Relaxed structures from a DFT study of interstitial H near the interface of pseudomorphic Si0.5Ge0.5 on Si(001)

They can include metastable forms and reference structures, such as a clean host or a free molecule. Learned potentials proposed many of the starting structures, and made any amorphous part.

A periodic cell (Ge60HSi180, net moment 1 μB), relaxed in HSE06:
241
Lattice="12.174 0 0 0 12.174 0 0 0 33.1968" pbc="T T T"
Ge 7.906 0.598 0.69
Si 11.589 1.819 0.674
Si 3.043 3.022 0.732
Si 6.67 4.268 0.671
Ge 10.342 5.473 0.667
Ge 1.831 6.67 0.717
Si 5.462 7.97 0.688
Ge 9.114 9.165 0.702
Ge 0.626 10.312 0.7
Si 4.266 11.574 0.727
Ge 6.074 6.114 2.05
Ge 0.027 0.023 2.11
Si 3.653 1.209 2.111
Ge 7.248 2.456 2.107
Ge 10.998 3.63 2.097
Si 2.415 4.816 2.11
Ge 9.788 7.321 2.129
Si 1.229 8.498 2.123
Si 4.894 9.768 2.095
Si 8.479 10.966 2.125
Si 1.866 0.618 3.512
Si 5.444 1.793 3.515
Ge 9.128 3.045 3.518
Si 0.63 4.259 3.516
Ge 4.231 5.478 3.496
Ge 7.9 6.734 3.523
Si 11.64 7.881 3.515
Ge 3.059 9.154 3.506
Si 6.683 10.369 3.506
Ge 10.319 11.56 3.505
Si 6.084 0.002 4.895
Ge 1.227 2.431 4.94
Ge 4.865 3.622 4.939
Si 0.032 6.067 4.88
Si 3.651 7.31 4.895
Si 7.291 8.572 4.888
Ge 11 9.704 4.901
Si 2.472 11.01 4.901
Ge 9.727 1.216 4.988
Ge 8.5 4.878 4.96
Si 7.851 0.622 6.321
Si 6.69 4.222 6.348
Ge 10.405 5.478 6.336
Ge 1.849 6.664 6.306
Ge 5.481 7.912 6.278
Ge 9.128 9.093 6.315
Ge 0.651 10.427 6.33
Si 4.272 11.603 6.271
Si 11.58 1.819 6.372
Si 3.04 3.061 6.36
Ge 3.665 1.221 7.738
Si 7.269 2.419 7.709
Si 10.999 3.629 7.719
Si 2.471 4.855 7.741
Ge 6.094 6.062 7.739
Si 9.735 7.28 7.743
Ge 1.211 8.529 7.73
Ge 4.861 9.784 7.692
Ge 8.56 10.994 7.713
Si 0.015 0.045 7.781
Si 5.494 1.873 9.135
Ge 9.136 3.018 9.071
Si 4.258 5.457 9.132
Si 7.942 6.691 9.103
Ge 6.712 10.374 9.14
Si 10.39 11.553 9.134
Si 1.827 0.629 9.153
Ge 0.636 4.243 9.151
Ge 11.536 7.906 9.174
Ge 3.045 9.158 9.171
Ge 9.748 1.185 10.546
Si 4.853 3.661 10.509
Ge 8.527 4.875 10.509
Ge 7.346 8.496 10.537
Si 10.923 9.758 10.545
Si 2.415 11.009 10.523
Ge 6.123 0.072 10.564
Si 1.278 2.422 10.566
Si 0.046 6.081 10.557
Ge 3.672 7.268 10.572
Si 3.074 3.082 11.924
Ge 6.677 4.226 11.946
Ge 10.382 5.497 11.941
Si 5.529 7.871 11.93
Ge 0.598 10.372 11.92
Ge 4.228 11.615 11.936
Si 7.947 0.624 12.007
Ge 11.614 1.81 11.967
Si 1.832 6.639 11.962
Si 9.139 9.189 11.953
Si 3.686 1.304 13.308
Ge 1.216 8.491 13.327
Ge 4.944 9.723 13.285
Si 7.348 2.431 13.372
Ge 10.967 3.658 13.408
Si 2.442 4.852 13.361
Ge 6.065 6.08 13.407
Ge 9.698 7.346 13.362
Si 8.576 10.985 13.352
Si 12.166 12.148 13.379
Ge 1.85 0.698 14.668
Ge 3.129 9.019 14.714
Ge 5.497 1.845 14.772
Si 9.109 3.07 14.778
Si 0.645 4.275 14.76
Si 4.217 5.455 14.793
Si 7.91 6.665 14.79
Ge 11.549 7.948 14.807
Ge 6.75 10.382 14.767
Si 10.367 11.565 14.759
Ge 2.81 11.064 15.92
Si 6.133 0.024 16.19
Ge 9.744 1.228 16.16
Ge 1.232 2.473 16.206
Si 4.872 3.678 16.177
Si 8.514 4.865 16.169
Ge 0.001 6.063 16.198
Si 3.646 7.242 16.207
Ge 7.287 8.485 16.194
Si 10.864 9.764 16.185
H 1.488 10.677 16.89
Si 6.692 4.272 17.542
Si 7.92 0.614 17.575
Si 11.56 1.837 17.583
Si 3.088 3.066 17.578
Si 10.311 5.454 17.569
Si 1.832 6.693 17.587
Si 5.437 7.884 17.573
Si 9.112 9.128 17.587
Si 4.374 11.6 17.601
Si 0.258 10.255 17.822
Si 3.652 1.228 18.934
Si 7.292 2.444 18.916
Si 10.934 3.649 18.942
Si 2.438 4.869 18.946
Si 6.079 6.077 18.933
Si 9.735 7.293 18.927
Si 4.856 9.72 18.929
Si 8.504 10.958 18.937
Si 12.108 0.045 19.003
Si 1.184 8.469 18.99
Si 1.821 0.61 20.293
Si 5.475 1.832 20.294
Si 9.107 3.041 20.297
Si 0.597 4.257 20.291
Si 4.258 5.477 20.303
Si 7.904 6.695 20.288
Si 11.535 7.875 20.328
Si 3.027 9.14 20.295
Si 6.678 10.34 20.294
Si 10.295 11.577 20.335
Si 6.071 12.172 21.649
Si 9.695 1.228 21.685
Si 1.202 2.433 21.652
Si 4.859 3.651 21.66
Si 8.508 4.869 21.654
Si 12.155 6.06 21.681
Si 3.641 7.308 21.651
Si 7.295 8.518 21.653
Si 10.938 9.733 21.657
Si 2.418 10.959 21.657
Si 7.88 0.609 23.032
Si 11.546 1.825 23.014
Si 3.028 3.043 23.011
Si 6.684 4.261 23.017
Si 10.327 5.462 23.029
Si 1.816 6.693 23.014
Si 5.467 7.913 23.011
Si 9.117 9.126 23.019
Si 0.589 10.346 23.013
Si 4.247 11.568 23.01
Si 12.157 -0.001 24.37
Si 3.637 1.219 24.369
Si 7.283 2.437 24.383
Si 10.94 3.643 24.382
Si 2.425 4.869 24.371
Si 6.075 6.088 24.372
Si 9.727 7.299 24.375
Si 1.204 8.521 24.369
Si 4.858 9.74 24.366
Si 8.506 10.953 24.376
Si 1.811 0.611 25.725
Si 5.459 1.827 25.734
Si 9.116 3.034 25.737
Si 0.597 4.264 25.729
Si 4.25 5.475 25.73
Si 7.902 6.691 25.732
Si 11.554 7.913 25.73
Si 3.032 9.131 25.723
Si 6.681 10.344 25.73
Si 10.333 11.564 25.731
Si 9.728 1.212 27.096
Si 1.209 2.439 27.085
Si 4.859 3.652 27.091
Si 8.512 4.864 27.091
Si 12.164 6.089 27.09
Si 3.639 7.304 27.08
Si 7.293 8.518 27.087
Si 10.945 9.739 27.089
Si 2.425 10.959 27.078
Si 6.074 12.172 27.084
Si 7.898 0.605 28.446
Si 11.561 1.827 28.445
Si 3.034 3.047 28.446
Si 6.687 4.254 28.449
Si 10.339 5.476 28.447
Si 1.818 6.701 28.445
Si 5.465 7.905 28.438
Si 9.117 9.131 28.447
Si 0.603 10.353 28.438
Si 4.249 11.565 28.44
Si 0.007 0.004 29.801
Si 3.644 1.218 29.8
Si 7.293 2.426 29.81
Si 10.954 3.651 29.805
Si 2.433 4.876 29.803
Si 6.073 6.081 29.8
Si 9.724 7.302 29.802
Si 1.213 8.533 29.799
Si 4.861 9.734 29.788
Si 8.511 10.959 29.806
Si 11.556 7.919 31.145
Si 10.351 11.573 31.148
Si 1.833 0.606 31.171
Si 5.46 1.827 31.168
Si 9.127 3.036 31.157
Si 0.615 4.255 31.158
Si 4.255 5.48 31.172
Si 7.893 6.695 31.159
Si 3.044 9.134 31.157
Si 6.677 10.347 31.152
Si 9.766 1.222 32.516
Si 1.236 2.436 32.531
Si 4.843 3.647 32.537
Si 8.482 4.854 32.502
Si 0.004 6.093 32.484
Si 3.666 7.32 32.52
Si 7.274 8.524 32.511
Si 10.953 9.748 32.495
Si 2.472 10.959 32.527
Si 6.052 12.164 32.513

A periodic cell (Ge60HSi180, charge +1), relaxed in HSE06:
241
Lattice="12.174 0 0 0 12.174 0 0 0 33.1968" pbc="T T T"
Ge 7.908 0.597 0.693
Si 11.591 1.818 0.676
Si 3.044 3.021 0.734
Si 6.672 4.267 0.673
Ge 10.344 5.472 0.669
Ge 1.834 6.669 0.718
Si 5.464 7.969 0.689
Ge 9.116 9.164 0.704
Ge 0.628 10.31 0.702
Si 4.268 11.573 0.728
Ge 0.024 0.021 2.111
Si 3.651 1.206 2.111
Ge 7.246 2.453 2.109
Ge 10.995 3.628 2.099
Si 2.411 4.814 2.111
Ge 6.072 6.111 2.051
Ge 9.785 7.319 2.13
Si 1.227 8.496 2.124
Si 4.892 9.765 2.096
Si 8.476 10.962 2.127
Si 1.862 0.615 3.512
Si 5.44 1.789 3.515
Ge 9.124 3.043 3.519
Si 0.624 4.258 3.518
Ge 4.227 5.475 3.495
Ge 7.896 6.731 3.524
Si 11.636 7.879 3.516
Ge 3.056 9.151 3.506
Si 6.679 10.364 3.509
Ge 10.315 11.558 3.506
Ge 1.219 2.427 4.939
Ge 4.855 3.616 4.937
Si 0.02 6.064 4.881
Si 3.643 7.305 4.895
Si 7.281 8.565 4.891
Ge 10.991 9.701 4.902
Si 2.463 11.006 4.899
Si 6.076 12.172 4.895
Ge 9.719 1.212 4.989
Ge 8.491 4.873 4.961
Si 7.841 0.617 6.322
Si 6.678 4.215 6.345
Ge 10.391 5.478 6.34
Ge 1.838 6.662 6.303
Ge 5.469 7.902 6.283
Ge 9.118 9.088 6.315
Ge 0.642 10.423 6.329
Si 4.261 11.598 6.269
Si 11.571 1.815 6.37
Si 3.03 3.057 6.359
Ge 3.65 1.215 7.734
Si 7.252 2.413 7.709
Si 10.987 3.625 7.717
Si 2.454 4.852 7.736
Ge 6.074 6.045 7.741
Si 9.715 7.278 7.75
Ge 1.198 8.524 7.728
Ge 4.844 9.777 7.689
Ge 8.545 10.987 7.713
Si 0.003 0.041 7.779
Si 5.474 1.867 9.135
Ge 9.121 3.015 9.064
Ge 0.624 4.239 9.149
Si 4.232 5.445 9.137
Si 7.915 6.685 9.106
Ge 6.693 10.367 9.137
Si 10.377 11.545 9.129
Si 1.815 0.621 9.152
Ge 11.522 7.902 9.173
Ge 3.029 9.152 9.172
Ge 9.728 1.179 10.534
Si 4.812 3.642 10.516
Ge 8.512 4.868 10.506
Ge 7.298 8.486 10.541
Si 10.91 9.753 10.544
Si 2.397 11.001 10.526
Ge 6.097 0.062 10.561
Si 1.265 2.417 10.561
Si 0.034 6.077 10.555
Ge 3.654 7.261 10.574
Ge 11.596 1.804 11.947
Ge 6.642 4.236 11.922
Ge 10.369 5.495 11.938
Si 9.112 9.161 11.925
Ge 0.582 10.363 11.928
Ge 4.208 11.605 11.943
Si 7.927 0.617 11.99
Si 3.043 3.051 11.953
Si 1.817 6.635 11.961
Si 5.486 7.88 11.96
Si 3.637 1.26 13.345
Si 7.289 2.429 13.331
Ge 1.216 8.484 13.332
Ge 4.876 9.724 13.328
Si 8.524 10.95 13.31
Ge 10.971 3.649 13.394
Si 2.433 4.849 13.36
Ge 6.053 6.077 13.408
Ge 9.688 7.342 13.36
Si 12.157 12.162 13.371
Ge 1.825 0.603 14.745
Si 9.051 3.127 14.705
Si 10.347 11.478 14.685
Ge 5.468 1.835 14.773
Si 0.635 4.288 14.763
Si 4.211 5.454 14.794
Si 7.906 6.664 14.787
Ge 11.541 7.952 14.798
Ge 3.062 9.068 14.789
Ge 6.722 10.367 14.763
Ge 9.372 1.102 15.898
Ge 1.308 2.496 16.177
Si 4.889 3.684 16.176
Si 8.518 4.875 16.179
Ge 0.022 6.082 16.198
Si 3.659 7.249 16.201
Ge 7.31 8.49 16.194
Si 10.936 9.779 16.202
Ge 2.44 10.94 16.201
Si 6.043 12.164 16.185
H 10.712 1.527 16.796
Si 6.7 4.282 17.545
Si 7.812 0.576 17.611
Si 3.131 3.075 17.596
Si 10.334 5.469 17.557
Si 1.857 6.702 17.593
Si 5.455 7.892 17.574
Si 9.149 9.132 17.575
Si 0.584 10.35 17.571
Si 4.271 11.561 17.589
Si 11.842 1.929 17.797
Si 3.681 1.223 18.941
Si 7.3 2.462 18.923
Si 6.095 6.087 18.936
Si 9.752 7.301 18.928
Si 1.218 8.528 18.935
Si 4.874 9.728 18.934
Si 8.526 10.941 18.94
Si 10.95 3.715 18.999
Si 2.461 4.881 18.952
Si 0.038 12.136 18.998
Si 1.869 0.613 20.326
Si 5.495 1.834 20.307
Si 9.121 3.038 20.31
Si 0.639 4.284 20.324
Si 4.281 5.483 20.312
Si 7.923 6.7 20.289
Si 11.574 7.907 20.295
Si 3.046 9.139 20.295
Si 6.699 10.339 20.3
Si 10.34 11.574 20.311
Si 9.74 1.221 21.672
Si 1.227 2.44 21.667
Si 4.88 3.656 21.667
Si 8.524 4.878 21.657
Si 0.015 6.103 21.677
Si 3.661 7.314 21.657
Si 7.314 8.518 21.659
Si 10.96 9.736 21.653
Si 2.455 10.953 21.674
Si 6.1 12.172 21.655
Si 7.916 0.605 23.024
Si 11.572 1.83 23.021
Si 3.053 3.048 23.023
Si 6.705 4.265 23.023
Si 10.354 5.479 23.017
Si 1.842 6.707 23.026
Si 5.487 7.917 23.016
Si 9.138 9.13 23.017
Si 0.612 10.351 23.014
Si 4.279 11.568 23.024
Si 0.004 0.001 24.375
Si 3.66 1.22 24.376
Si 7.312 2.436 24.377
Si 10.963 3.656 24.378
Si 2.443 4.875 24.378
Si 6.093 6.091 24.377
Si 9.746 7.304 24.376
Si 1.223 8.53 24.378
Si 4.882 9.74 24.378
Si 8.529 10.954 24.378
Si 1.832 0.614 25.73
Si 5.485 1.829 25.733
Si 9.138 3.042 25.735
Si 0.615 4.268 25.733
Si 4.268 5.479 25.735
Si 7.92 6.696 25.735
Si 11.571 7.916 25.735
Si 3.051 9.137 25.73
Si 6.704 10.346 25.736
Si 10.353 11.566 25.735
Si 6.092 0 27.088
Si 9.745 1.218 27.095
Si 1.224 2.441 27.088
Si 4.877 3.652 27.091
Si 8.527 4.867 27.093
Si 0.004 6.092 27.094
Si 3.654 7.307 27.086
Si 7.31 8.52 27.093
Si 10.96 9.741 27.094
Si 2.441 10.962 27.085
Si 7.914 0.609 28.448
Si 11.575 1.829 28.448
Si 3.05 3.048 28.446
Si 10.352 5.478 28.45
Si 1.831 6.702 28.449
Si 5.479 7.908 28.441
Si 0.617 10.354 28.443
Si 4.264 11.568 28.444
Si 6.701 4.256 28.452
Si 9.131 9.133 28.452
Si 0.016 0.004 29.805
Si 3.654 1.219 29.802
Si 7.303 2.428 29.812
Si 10.964 3.651 29.807
Si 2.443 4.875 29.804
Si 6.083 6.082 29.803
Si 9.733 7.302 29.805
Si 1.222 8.533 29.803
Si 4.871 9.735 29.791
Si 8.522 10.961 29.808
Si 11.564 7.919 31.148
Si 1.841 0.606 31.173
Si 5.468 1.828 31.17
Si 9.134 3.037 31.16
Si 0.624 4.254 31.159
Si 4.263 5.48 31.174
Si 7.901 6.696 31.161
Si 3.053 9.134 31.159
Si 6.686 10.349 31.154
Si 10.359 11.574 31.151
Si 9.77 1.221 32.519
Si 1.239 2.434 32.533
Si 4.846 3.647 32.539
Si 8.486 4.854 32.504
Si 0.008 6.091 32.486
Si 3.671 7.319 32.522
Si 7.278 8.524 32.512
Si 10.957 9.747 32.497
Si 2.476 10.958 32.529
Si 6.056 12.164 32.515
